Relaxed structures from a DFT study of an adatom of Li on free-standing monolayer 1T-SnS2

They can include metastable forms and reference structures, such as a clean host or a free molecule. Learned potentials proposed many of the starting structures, and made any amorphous part.

A slab (LiS72Sn36, net moment 1 μB), relaxed in HSE06:
109
Lattice="21.9573 0 0 -10.9787 19.0156 0 0 0 19" pbc="T T F"
S 1.914 1.104 7.388
S 20.045 1.105 7.388
S 10.979 16.807 7.389
S 5.507 1.069 7.472
S 9.163 1.057 7.501
S 12.795 1.057 7.5
S 16.452 1.07 7.471
S -0.001 4.216 7.495
S 3.68 4.234 7.47
S 7.334 4.234 7.484
S 10.979 4.219 7.492
S 14.625 4.234 7.486
S 18.279 4.233 7.473
S -1.82 7.403 7.509
S 1.819 7.403 7.507
S 5.498 7.406 7.497
S 9.144 7.398 7.491
S 12.815 7.398 7.492
S 16.461 7.406 7.501
S 10.98 10.548 7.484
S -3.656 10.567 7.519
S 0 10.56 7.525
S 3.656 10.566 7.517
S 7.314 10.552 7.498
S 14.645 10.553 7.501
S -5.477 13.738 7.51
S -1.834 13.736 7.526
S 1.833 13.736 7.525
S 5.477 13.739 7.508
S 9.153 13.712 7.47
S 12.806 13.713 7.473
S -7.328 16.907 7.498
S -3.658 16.89 7.51
S 0 16.899 7.519
S 3.659 16.89 7.509
S 7.327 16.907 7.495
Sn 0 0 8.634
Sn 3.692 0.02 8.902
Sn 14.628 0.002 8.95
Sn 18.267 0.019 8.9
Sn 1.863 3.187 8.9
Sn 5.513 3.182 8.924
Sn 9.155 3.172 8.946
Sn 12.803 3.171 8.947
Sn 16.446 3.182 8.926
Sn 20.096 3.188 8.902
Sn 3.667 6.348 8.947
Sn 7.325 6.343 8.944
Sn 10.979 6.339 8.944
Sn 14.634 6.343 8.947
Sn 9.148 9.501 8.945
Sn 12.81 9.501 8.946
Sn 7.315 12.666 8.948
Sn 10.979 12.651 8.926
Sn 9.15 15.809 8.901
Sn 12.808 15.809 8.904
Sn 7.33 0.002 8.951
Sn 10.979 0 8.961
Sn -3.666 6.348 8.951
Sn 0.001 6.346 8.957
Sn -5.489 9.508 8.96
Sn -1.829 9.51 8.972
Sn 1.83 9.51 8.971
Sn 5.49 9.508 8.958
Sn -7.314 12.667 8.952
Sn -3.657 12.676 8.973
Sn 0 12.677 8.98
Sn 3.658 12.676 8.971
Sn -5.483 15.843 8.959
Sn -1.828 15.846 8.972
Sn 1.828 15.845 8.972
Sn 5.484 15.842 8.959
S 0.002 2.078 10.316
S -9.181 17.979 10.318
S 9.18 17.976 10.316
S 3.654 2.111 10.362
S 7.316 2.128 10.395
S 10.979 2.117 10.404
S 14.642 2.127 10.395
S 18.305 2.109 10.363
S -1.822 5.255 10.391
S 1.825 5.256 10.389
S 5.5 5.272 10.393
S 9.144 5.279 10.396
S 12.813 5.279 10.398
S 16.458 5.272 10.395
S 0.001 8.443 10.42
S 7.323 8.449 10.402
S 14.635 8.45 10.404
S -3.663 8.453 10.416
S 3.664 8.452 10.413
S 10.979 8.457 10.397
S -5.489 11.617 10.417
S -1.837 11.616 10.429
S 1.839 11.616 10.428
S 5.491 11.617 10.413
S 9.163 11.616 10.393
S 12.794 11.616 10.396
S -7.338 14.809 10.393
S -3.666 14.794 10.422
S 0 14.8 10.429
S 3.667 14.793 10.421
S 7.34 14.808 10.39
S 10.978 14.797 10.364
S -5.516 17.967 10.392
S -1.826 17.961 10.416
S 1.828 17.961 10.416
S 5.517 17.968 10.39
Li 0.005 -0.001 11.612

A slab (LiS72Sn36, charge -1), relaxed in r2SCAN+rVV10:
109
Lattice="21.931 0 0 -10.9655 18.9928 0 0 0 19" pbc="T T F"
S 1.841 1.029 7.419
S 5.524 1.077 7.421
S 12.785 1.062 7.446
S 16.413 1.053 7.405
S 20.095 1.055 7.418
S -0.019 4.221 7.435
S 3.682 4.233 7.441
S 14.597 4.231 7.447
S 18.288 4.232 7.439
S -1.834 7.371 7.449
S 1.831 7.385 7.447
S 5.48 7.366 7.447
S 9.141 7.376 7.449
S 10.948 10.521 7.413
S 0.01 10.558 7.449
S 3.634 10.553 7.438
S 7.325 10.553 7.432
S 14.636 10.557 7.448
S -5.492 13.701 7.445
S 1.817 13.698 7.439
S 5.486 13.717 7.424
S 9.14 13.674 7.405
S 12.789 13.708 7.425
S -7.324 16.905 7.424
S -3.632 16.897 7.448
S -0.02 16.889 7.449
S 3.663 16.893 7.43
S 7.276 16.904 7.402
S 10.998 16.9 7.399
S 9.143 1.044 7.452
S 7.305 4.23 7.45
S 10.98 4.229 7.456
S 12.79 7.363 7.451
S 16.449 7.388 7.456
S -3.673 10.555 7.454
S -1.828 13.721 7.453
Sn 0.002 0.018 8.843
Sn 18.225 0.024 8.847
Sn -9.121 15.819 8.848
Sn 9.12 15.815 8.826
Sn 3.714 0.033 8.861
Sn 7.33 0.004 8.916
Sn 10.968 0 8.924
Sn 14.605 0.001 8.899
Sn -1.83 3.175 8.901
Sn 1.836 3.175 8.902
Sn 5.497 3.18 8.912
Sn 9.144 3.168 8.929
Sn 12.791 3.167 8.923
Sn 16.44 3.174 8.904
Sn -3.655 6.334 8.918
Sn 0.002 6.332 8.913
Sn 3.657 6.334 8.915
Sn 7.312 6.332 8.924
Sn 10.966 6.328 8.926
Sn 14.62 6.33 8.925
Sn -5.48 9.495 8.924
Sn -1.827 9.497 8.921
Sn 1.826 9.496 8.915
Sn 5.478 9.494 8.909
Sn 9.131 9.481 8.904
Sn 12.797 9.485 8.913
Sn 10.962 12.605 8.854
Sn -7.304 12.655 8.912
Sn -3.653 12.663 8.922
Sn -0.001 12.66 8.917
Sn 3.649 12.658 8.902
Sn 7.299 12.651 8.889
Sn -5.47 15.83 8.912
Sn -1.824 15.826 8.921
Sn 1.823 15.824 8.91
Sn 5.469 15.822 8.887
S 7.301 14.767 10.341
S 5.493 17.937 10.349
S -0.016 2.075 10.353
S 3.681 2.092 10.369
S 7.295 2.102 10.388
S 10.987 2.106 10.397
S 14.612 2.095 10.378
S 18.298 2.089 10.359
S -1.828 5.265 10.381
S 1.835 5.288 10.383
S 5.478 5.274 10.389
S 9.144 5.295 10.398
S 12.793 5.274 10.394
S 16.458 5.285 10.388
S -3.667 8.432 10.392
S 0.016 8.434 10.387
S 3.641 8.433 10.384
S 7.328 8.443 10.386
S 10.948 8.439 10.384
S 14.635 8.442 10.393
S -5.491 11.61 10.39
S -1.823 11.622 10.392
S 1.828 11.606 10.382
S 5.493 11.629 10.372
S 9.141 11.615 10.353
S 12.784 11.636 10.368
S -7.349 14.778 10.363
S -3.64 14.773 10.392
S -0.013 14.764 10.388
S 3.681 14.77 10.372
S 10.99 14.791 10.358
S -9.169 17.923 10.361
S -1.83 17.935 10.393
S -5.487 17.97 10.374
S 1.84 17.953 10.385
S 9.166 17.953 10.354
Li 10.945 16.876 11.601

A slab (LiS72Sn36, charge -1, net moment 2 μB), relaxed in r2SCAN+rVV10:
109
Lattice="21.931 0 0 -10.9655 18.9928 0 0 0 19" pbc="T T F"
S 1.835 1.049 7.406
S 5.518 1.074 7.388
S 9.141 1.054 7.405
S 12.795 1.062 7.406
S 16.42 1.071 7.386
S 20.104 1.058 7.407
S -0.004 4.216 7.417
S 3.666 4.228 7.413
S 7.312 4.226 7.407
S 10.975 4.229 7.41
S 14.616 4.229 7.412
S 18.283 4.231 7.418
S -1.83 7.384 7.423
S 1.835 7.389 7.418
S 5.482 7.384 7.414
S 9.146 7.385 7.413
S 12.796 7.379 7.417
S 16.457 7.391 7.426
S 10.967 10.52 7.396
S -3.659 10.551 7.425
S 0.007 10.556 7.419
S 3.654 10.552 7.414
S 7.323 10.556 7.414
S 14.631 10.555 7.425
S -5.491 13.714 7.423
S -1.821 13.719 7.419
S 1.827 13.713 7.412
S 5.501 13.724 7.412
S 9.148 13.703 7.406
S 12.797 13.711 7.415
S -7.311 16.891 7.409
S -3.645 16.889 7.413
S -0.003 16.882 7.41
S 3.664 16.891 7.407
S 7.307 16.895 7.401
S 10.981 16.892 7.404
Sn 0.002 0.022 8.84
Sn 3.71 0.031 8.843
Sn 18.226 0.032 8.84
Sn 10.969 12.604 8.849
Sn -9.118 15.818 8.843
Sn 9.124 15.819 8.835
Sn 7.329 0.004 8.875
Sn 10.968 0.002 8.878
Sn 14.608 0.005 8.872
Sn -1.831 3.179 8.886
Sn 1.835 3.178 8.884
Sn 5.495 3.179 8.876
Sn 9.144 3.169 8.878
Sn 12.792 3.169 8.88
Sn 16.44 3.179 8.88
Sn -3.653 6.337 8.893
Sn 0.003 6.335 8.889
Sn 3.658 6.336 8.884
Sn 7.314 6.332 8.883
Sn 10.969 6.328 8.884
Sn 14.623 6.332 8.892
Sn -5.477 9.495 8.897
Sn -1.824 9.498 8.892
Sn 1.83 9.499 8.885
Sn 5.484 9.496 8.883
Sn 9.136 9.483 8.881
Sn 12.801 9.482 8.889
Sn -7.3 12.652 8.894
Sn -3.649 12.661 8.893
Sn 0.004 12.662 8.885
Sn 3.657 12.662 8.881
Sn 7.308 12.654 8.882
Sn -5.468 15.827 8.887
Sn -1.821 15.827 8.883
Sn 1.828 15.828 8.878
Sn 5.475 15.829 8.877
S -0.005 2.091 10.343
S 3.668 2.108 10.344
S 7.307 2.106 10.344
S 10.972 2.112 10.349
S 14.615 2.105 10.345
S 18.279 2.105 10.345
S 9.139 11.605 10.347
S -7.328 14.776 10.348
S 7.316 14.776 10.339
S -1.831 17.937 10.35
S 1.836 17.944 10.348
S 5.481 17.943 10.338
S -5.478 17.951 10.345
S -1.831 5.271 10.361
S 1.837 5.279 10.358
S 5.479 5.273 10.352
S 9.144 5.279 10.352
S 12.788 5.271 10.355
S 16.455 5.277 10.361
S -3.656 8.438 10.366
S 0.01 8.444 10.36
S 3.652 8.439 10.354
S 7.318 8.444 10.355
S 10.96 8.436 10.354
S 14.626 8.443 10.366
S -5.488 11.607 10.367
S -1.818 11.613 10.361
S 1.827 11.607 10.353
S 5.493 11.614 10.354
S 12.792 11.613 10.354
S -3.647 14.778 10.36
S -0.001 14.769 10.352
S 3.666 14.778 10.351
S 10.975 14.803 10.359
S -9.167 17.924 10.354
S 9.169 17.933 10.353
Li 10.964 16.884 11.614

A slab (LiS72Sn36, charge -1), relaxed in HSE06:
109
Lattice="21.9573 0 0 -10.9787 19.0156 0 0 0 19" pbc="T T F"
S 2.1 1.214 7.566
S 19.857 1.214 7.57
S 10.978 16.591 7.566
S -0.002 4.247 7.738
S -7.302 16.892 7.731
S 7.301 16.894 7.734
S 5.536 1.063 7.754
S 9.166 1.061 7.771
S 12.793 1.062 7.775
S 16.421 1.065 7.762
S 7.334 4.234 7.772
S 10.98 4.226 7.785
S 14.624 4.235 7.78
S 3.688 4.264 7.757
S 18.268 4.264 7.766
S -1.828 7.413 7.763
S 1.825 7.413 7.758
S 5.5 7.407 7.773
S 9.15 7.394 7.783
S 12.81 7.394 7.787
S 16.457 7.406 7.782
S 7.314 10.547 7.772
S 10.98 10.546 7.774
S 14.644 10.546 7.777
S -3.66 10.562 7.77
S -0.002 10.568 7.766
S 3.658 10.563 7.765
S -5.471 13.725 7.755
S -1.825 13.73 7.763
S 1.824 13.731 7.762
S 5.471 13.727 7.753
S 9.131 13.69 7.756
S 12.826 13.689 7.756
S -3.645 16.89 7.752
S 0 16.903 7.764
S 3.644 16.893 7.755
Sn 0 0 8.644
Sn 3.664 0.01 9.17
Sn 7.327 0 9.211
Sn 10.978 0 9.222
Sn 14.63 0 9.217
Sn 18.293 0.01 9.175
Sn 1.84 3.168 9.173
Sn 5.495 3.172 9.209
Sn 9.149 3.169 9.232
Sn 12.808 3.169 9.237
Sn 16.462 3.173 9.219
Sn 20.117 3.168 9.178
Sn -3.664 6.345 9.224
Sn 0 6.335 9.206
Sn 3.664 6.345 9.216
Sn 7.319 6.339 9.232
Sn 10.978 6.338 9.237
Sn 14.638 6.339 9.24
Sn -5.49 9.507 9.229
Sn -1.829 9.507 9.216
Sn 1.829 9.506 9.212
Sn 5.489 9.507 9.222
Sn 9.148 9.507 9.232
Sn 12.809 9.507 9.236
Sn -7.315 12.67 9.215
Sn -3.66 12.678 9.212
Sn 0 12.677 9.214
Sn 3.66 12.678 9.209
Sn 7.315 12.67 9.212
Sn 10.979 12.67 9.21
Sn -5.492 15.848 9.198
Sn -1.832 15.846 9.208
Sn 1.831 15.846 9.209
Sn 5.492 15.848 9.199
Sn 9.154 15.837 9.172
Sn 12.802 15.837 9.171
S 3.665 2.115 10.642
S 18.293 2.114 10.648
S -1.839 5.29 10.648
S 1.841 5.29 10.643
S -7.316 14.778 10.639
S 7.316 14.776 10.638
S 10.979 14.784 10.642
S -5.477 17.964 10.637
S 5.477 17.962 10.641
S 7.325 2.124 10.673
S 10.977 2.111 10.683
S 14.63 2.123 10.68
S 0.001 2.283 10.66
S 5.503 5.281 10.674
S 9.15 5.283 10.683
S 12.804 5.283 10.688
S 16.453 5.281 10.684
S 10.977 8.448 10.685
S -3.661 8.461 10.676
S 0.001 8.454 10.665
S 3.662 8.46 10.668
S 7.318 8.451 10.681
S 14.637 8.452 10.688
S -5.484 11.617 10.671
S -1.83 11.622 10.666
S 1.831 11.621 10.663
S 5.483 11.616 10.666
S 9.155 11.609 10.673
S 12.801 11.61 10.676
S -3.658 14.791 10.659
S 0 14.792 10.662
S 3.658 14.789 10.658
S -9.001 17.874 10.656
S 9.001 17.873 10.659
S -1.823 17.957 10.665
S 1.821 17.956 10.668
Li 0.001 -0.001 11.434

A slab (LiS72Sn36, charge -2, net moment 1 μB), relaxed in r2SCAN+rVV10:
109
Lattice="21.931 0 0 -10.9655 18.9928 0 0 0 19" pbc="T T F"
S 1.946 1.131 7.44
S 19.985 1.132 7.446
S 5.505 1.073 7.547
S 3.677 4.227 7.548
S 10.966 16.736 7.451
S 9.15 1.063 7.573
S 12.785 1.064 7.577
S 16.428 1.072 7.554
S -0.001 4.212 7.561
S 7.325 4.22 7.564
S 10.969 4.213 7.577
S 14.608 4.22 7.572
S 18.256 4.227 7.555
S -1.823 7.401 7.574
S 1.823 7.403 7.57
S 5.49 7.403 7.572
S 9.14 7.395 7.575
S 12.794 7.393 7.579
S 16.443 7.403 7.579
S -3.656 10.543 7.585
S 0.001 10.546 7.584
S 3.656 10.544 7.581
S 7.308 10.535 7.578
S 10.966 10.528 7.572
S 14.627 10.534 7.581
S -5.472 13.725 7.575
S -1.825 13.724 7.584
S 1.827 13.724 7.584
S 5.474 13.728 7.576
S 9.136 13.703 7.555
S 12.796 13.702 7.555
S -7.312 16.872 7.563
S -3.649 16.864 7.573
S 0.001 16.874 7.582
S 3.654 16.865 7.578
S 7.31 16.873 7.568
Sn 0.002 0.003 8.68
Sn 3.68 0.016 8.996
Sn 7.317 0.001 9.038
Sn 10.966 0.001 9.049
Sn 14.615 0.001 9.044
Sn 18.254 0.016 9.002
Sn 1.854 3.18 8.995
Sn 5.5 3.175 9.023
Sn 9.142 3.167 9.044
Sn 12.79 3.167 9.048
Sn 16.434 3.175 9.032
Sn 20.079 3.179 9
Sn -3.658 6.337 9.044
Sn 0.001 6.334 9.042
Sn 3.66 6.337 9.037
Sn 7.313 6.334 9.043
Sn 10.966 6.332 9.049
Sn 1.828 9.496 9.049
Sn 5.484 9.497 9.048
Sn 9.138 9.494 9.048
Sn 10.967 12.644 9.033
Sn -7.307 12.657 9.045
Sn 7.309 12.656 9.044
Sn -5.48 15.827 9.044
Sn 5.481 15.827 9.047
Sn 9.14 15.8 9.005
Sn 12.793 15.8 9.004
Sn 14.62 6.334 9.051
Sn -5.482 9.497 9.054
Sn -1.827 9.496 9.052
Sn 12.795 9.494 9.051
Sn -3.655 12.662 9.052
Sn 0.001 12.662 9.055
Sn 3.656 12.662 9.051
Sn -1.827 15.828 9.05
Sn 1.828 15.828 9.052
S 0.002 2.139 10.45
S 3.655 2.12 10.477
S 7.309 2.13 10.507
S 10.966 2.12 10.519
S 14.621 2.129 10.514
S 18.281 2.119 10.484
S -1.826 5.252 10.504
S 1.831 5.253 10.499
S 5.492 5.263 10.508
S 9.138 5.269 10.515
S 12.792 5.268 10.519
S 16.441 5.264 10.517
S 0.003 8.448 10.521
S 3.659 8.45 10.516
S 7.312 8.45 10.518
S 10.965 8.449 10.518
S -3.657 8.451 10.522
S 14.622 8.45 10.523
S -5.482 11.598 10.524
S -1.828 11.6 10.525
S 1.83 11.599 10.524
S 5.485 11.597 10.521
S 9.146 11.594 10.517
S 12.786 11.595 10.519
S -7.323 14.791 10.504
S -3.656 14.784 10.521
S 0 14.784 10.523
S 3.66 14.783 10.522
S 7.323 14.791 10.504
S 10.967 14.788 10.486
S -9.116 17.923 10.454
S -5.495 17.941 10.5
S -1.826 17.933 10.519
S 1.827 17.934 10.521
S 5.497 17.938 10.504
S 9.118 17.921 10.457
Li 10.965 18.988 11.56

A slab (LiS72Sn36, charge +1), relaxed in HSE06:
109
Lattice="21.9573 0 0 -10.9787 19.0156 0 0 0 19" pbc="T T F"
S 1.829 1.078 7.388
S 5.489 1.061 7.397
S 9.148 1.059 7.399
S 12.807 1.059 7.39
S 16.47 1.076 7.38
S 20.129 1.056 7.362
S 0.02 4.215 7.385
S 3.69 4.244 7.372
S 7.325 4.23 7.398
S 10.97 4.23 7.393
S 14.609 4.243 7.362
S 18.281 4.214 7.38
S -1.827 7.387 7.392
S 1.835 7.395 7.399
S 5.496 7.401 7.401
S 9.147 7.397 7.401
S 12.801 7.401 7.393
S 16.465 7.395 7.391
S -3.659 10.562 7.4
S 0.002 10.562 7.403
S 3.663 10.563 7.407
S 7.318 10.557 7.402
S 10.979 10.557 7.399
S 14.636 10.564 7.401
S -5.492 13.735 7.402
S -1.829 13.733 7.403
S 1.833 13.733 7.403
S 5.492 13.73 7.4
S 9.149 13.698 7.374
S 12.805 13.731 7.399
S -7.327 16.907 7.396
S -3.662 16.905 7.401
S 0.002 16.903 7.399
S 3.668 16.905 7.392
S 7.339 16.891 7.386
S 10.96 16.892 7.388
Sn 3.672 -0.001 8.843
Sn 10.974 -0.001 8.847
Sn 14.626 -0.001 8.835
Sn -1.829 3.182 8.788
Sn 1.887 3.202 8.8
Sn 5.508 3.174 8.844
Sn 12.79 3.174 8.835
Sn 16.412 3.202 8.791
Sn -3.664 6.35 8.836
Sn 10.974 6.342 8.849
Sn 0.005 6.35 8.841
Sn 3.673 6.353 8.847
Sn 14.626 6.352 8.836
Sn -5.49 9.512 8.848
Sn -1.829 9.512 8.849
Sn 7.314 12.659 8.848
Sn 10.984 12.659 8.846
Sn -9.141 15.836 8.844
Sn 1.826 15.844 8.849
Sn 5.482 15.836 8.842
Sn 9.149 15.78 8.801
Sn -10.968 19.009 8.793
Sn 7.308 19.009 8.789
Sn 7.323 -0.001 8.85
Sn 9.149 3.171 8.851
Sn 7.324 6.342 8.854
Sn 1.831 9.512 8.855
Sn 5.491 9.507 8.859
Sn 9.149 9.503 8.855
Sn 12.808 9.507 8.852
Sn -7.315 12.674 8.851
Sn -3.658 12.678 8.853
Sn -0.001 12.678 8.855
Sn 3.656 12.674 8.856
Sn -5.485 15.845 8.85
Sn -1.83 15.845 8.852
S -0.038 2.093 10.289
S 3.644 2.12 10.285
S 7.317 2.112 10.303
S 10.984 2.112 10.298
S 14.654 2.121 10.275
S 18.333 2.093 10.284
S -1.831 5.259 10.271
S 1.828 5.264 10.285
S 5.486 5.28 10.299
S 9.151 5.281 10.304
S 12.813 5.279 10.291
S 16.469 5.264 10.276
S -3.658 8.443 10.296
S -0.003 8.444 10.301
S 3.656 8.449 10.308
S 14.642 8.448 10.299
S 7.32 8.451 10.309
S 10.981 8.451 10.304
S -5.488 11.62 10.303
S -1.83 11.618 10.304
S 1.829 11.621 10.307
S 5.49 11.625 10.308
S 9.15 11.625 10.301
S 12.809 11.624 10.304
S -7.324 14.794 10.301
S -3.661 14.791 10.304
S 0.002 14.792 10.304
S 3.664 14.796 10.301
S 7.333 14.801 10.286
S 10.965 14.8 10.286
S -9.168 17.971 10.277
S -5.495 17.962 10.301
S -1.829 17.96 10.302
S 1.837 17.963 10.296
S 5.508 17.972 10.271
S 9.148 18.003 10.29
Li 20.125 1.059 11.638

A slab (LiS72Sn36, net moment 1 μB), relaxed in HSE06:
109
Lattice="21.9573 0 0 -10.9787 19.0156 0 0 0 19" pbc="T T F"
S 1.959 1.131 7.42
S 19.999 1.132 7.421
S 10.98 16.754 7.419
S 5.513 1.066 7.527
S 9.159 1.057 7.545
S 12.8 1.058 7.547
S 16.446 1.066 7.53
S 0 4.223 7.543
S 3.679 4.241 7.528
S 7.332 4.232 7.538
S 10.98 4.224 7.545
S 14.628 4.233 7.541
S 18.279 4.241 7.532
S 1.824 7.4 7.549
S 5.495 7.402 7.546
S 9.149 7.395 7.545
S 12.811 7.395 7.547
S 7.316 10.555 7.546
S 10.98 10.55 7.539
S 14.643 10.555 7.549
S -5.481 13.735 7.548
S 5.482 13.735 7.546
S 9.147 13.709 7.528
S 12.813 13.708 7.529
S -7.321 16.904 7.54
S -3.657 16.894 7.546
S 3.658 16.895 7.547
S 7.323 16.905 7.541
S -1.824 7.4 7.551
S 16.464 7.402 7.551
S -3.658 10.564 7.555
S 0 10.563 7.555
S 3.66 10.564 7.551
S -1.83 13.733 7.554
S 1.831 13.733 7.553
S 0.001 16.902 7.551
Sn 0.001 0 8.631
Sn 3.683 0.016 8.957
Sn 7.328 0.001 8.994
Sn 10.98 0 8.999
Sn 14.631 0.001 8.995
Sn 18.276 0.016 8.959
Sn 1.856 3.181 8.958
Sn 5.507 3.179 8.981
Sn 9.154 3.17 8.996
Sn 12.805 3.17 8.998
Sn 16.452 3.179 8.985
Sn 20.103 3.181 8.961
Sn -3.664 6.345 9
Sn 0.001 6.342 9.001
Sn 3.666 6.345 8.995
Sn 7.323 6.341 8.996
Sn 10.979 6.338 8.997
Sn 14.636 6.341 9
Sn -5.489 9.507 9.004
Sn -1.829 9.508 9.004
Sn 1.83 9.508 9.002
Sn 5.491 9.507 8.999
Sn 9.149 9.503 8.997
Sn 12.81 9.503 8.999
Sn -7.315 12.669 8.996
Sn -3.658 12.677 9.003
Sn 0.001 12.677 9.005
Sn 3.66 12.677 9
Sn 7.317 12.669 8.994
Sn 10.98 12.657 8.982
Sn -5.485 15.844 8.997
Sn -1.828 15.846 9
Sn 1.83 15.846 9
Sn 5.487 15.844 8.997
Sn 9.152 15.818 8.957
Sn 12.807 15.818 8.957
S 0.001 2.125 10.387
S 3.659 2.111 10.419
S 7.321 2.122 10.444
S 14.638 2.122 10.447
S 18.3 2.111 10.422
S -1.829 5.267 10.439
S 1.832 5.267 10.436
S 5.499 5.277 10.445
S 9.149 5.282 10.447
S 12.809 5.281 10.449
S 16.46 5.277 10.449
S 7.321 8.451 10.45
S 10.979 8.451 10.448
S 9.157 11.615 10.445
S 12.801 11.615 10.446
S -7.331 14.797 10.435
S 7.333 14.796 10.434
S 10.979 14.792 10.419
S -9.137 17.953 10.385
S -5.5 17.967 10.434
S 5.502 17.966 10.435
S 9.139 17.952 10.386
S 10.979 2.113 10.45
S 0.002 8.449 10.456
S -3.66 8.454 10.455
S 3.662 8.453 10.452
S 14.638 8.451 10.454
S -5.488 11.619 10.454
S -1.831 11.62 10.456
S 1.834 11.619 10.454
S 5.489 11.618 10.451
S -3.66 14.791 10.453
S 0.001 14.793 10.454
S 3.662 14.791 10.452
S -1.827 17.959 10.45
S 1.828 17.959 10.451
Li 0.002 -0.001 11.581

A slab (LiS72Sn36, net moment 1 μB), relaxed in HSE06:
109
Lattice="21.9573 0 0 -10.9787 19.0156 0 0 0 19" pbc="T T F"
S 1.953 1.128 7.409
S 20.005 1.128 7.409
S 10.979 16.762 7.409
S 5.511 1.068 7.515
S 9.159 1.06 7.535
S 12.8 1.06 7.535
S 16.447 1.067 7.515
S 0.001 4.221 7.528
S 3.679 4.239 7.517
S 7.332 4.233 7.531
S 10.979 4.225 7.54
S 14.626 4.233 7.531
S 18.278 4.239 7.516
S -1.824 7.399 7.532
S 1.825 7.399 7.533
S 5.497 7.401 7.537
S 9.148 7.395 7.54
S 12.809 7.395 7.539
S 16.461 7.401 7.536
S 10.979 10.55 7.53
S -3.66 10.564 7.534
S 0.001 10.563 7.535
S 3.661 10.563 7.535
S 7.317 10.555 7.535
S 14.641 10.554 7.534
S -5.482 13.737 7.53
S -1.831 13.734 7.533
S 1.832 13.734 7.534
S 5.483 13.736 7.531
S 9.147 13.71 7.515
S 12.81 13.71 7.514
S -7.323 16.906 7.526
S -3.658 16.897 7.53
S 0 16.905 7.534
S 3.659 16.896 7.53
S 7.324 16.906 7.527
Sn 0 0.001 8.63
Sn 3.683 0.017 8.944
Sn 18.276 0.017 8.944
Sn 1.856 3.181 8.946
Sn 20.102 3.181 8.945
Sn 9.152 15.819 8.944
Sn 12.806 15.819 8.943
Sn 7.328 0.001 8.981
Sn 10.979 0 8.987
Sn 14.63 0.001 8.981
Sn 5.506 3.179 8.972
Sn 9.153 3.17 8.99
Sn 12.805 3.17 8.99
Sn 16.452 3.179 8.971
Sn -3.664 6.345 8.982
Sn 0 6.342 8.984
Sn 3.665 6.345 8.984
Sn 7.322 6.342 8.991
Sn 10.979 6.339 8.993
Sn 14.636 6.342 8.99
Sn -5.489 9.508 8.986
Sn -1.829 9.509 8.983
Sn 1.83 9.509 8.984
Sn 5.489 9.508 8.988
Sn 9.148 9.504 8.99
Sn 12.81 9.504 8.989
Sn -7.315 12.67 8.98
Sn -3.658 12.677 8.982
Sn 0.001 12.677 8.984
Sn 3.659 12.677 8.983
Sn 7.316 12.67 8.981
Sn 10.979 12.658 8.97
Sn -5.486 15.845 8.981
Sn -1.829 15.846 8.982
Sn 1.83 15.846 8.982
Sn 5.487 15.845 8.981
S 0 2.12 10.374
S 3.657 2.11 10.408
S 7.319 2.12 10.435
S 10.979 2.111 10.442
S 14.639 2.121 10.435
S 18.301 2.111 10.407
S -1.829 5.268 10.422
S 1.829 5.268 10.423
S 5.497 5.278 10.436
S 9.148 5.281 10.442
S 12.81 5.282 10.441
S 16.461 5.278 10.435
S -3.659 8.455 10.437
S 0 8.451 10.437
S 3.659 8.455 10.438
S 7.318 8.453 10.442
S 10.979 8.454 10.441
S 14.64 8.453 10.441
S -5.486 11.62 10.435
S -1.832 11.62 10.435
S 1.832 11.621 10.435
S 5.487 11.62 10.437
S 9.157 11.618 10.434
S 12.802 11.618 10.433
S -7.331 14.799 10.419
S -3.66 14.791 10.434
S 0 14.792 10.434
S 3.661 14.791 10.435
S 7.331 14.799 10.42
S 10.979 14.793 10.406
S -9.141 17.955 10.372
S -5.502 17.965 10.42
S -1.827 17.957 10.436
S 1.828 17.957 10.436
S 5.503 17.965 10.42
S 9.143 17.955 10.373
Li 0.001 -0.002 11.591
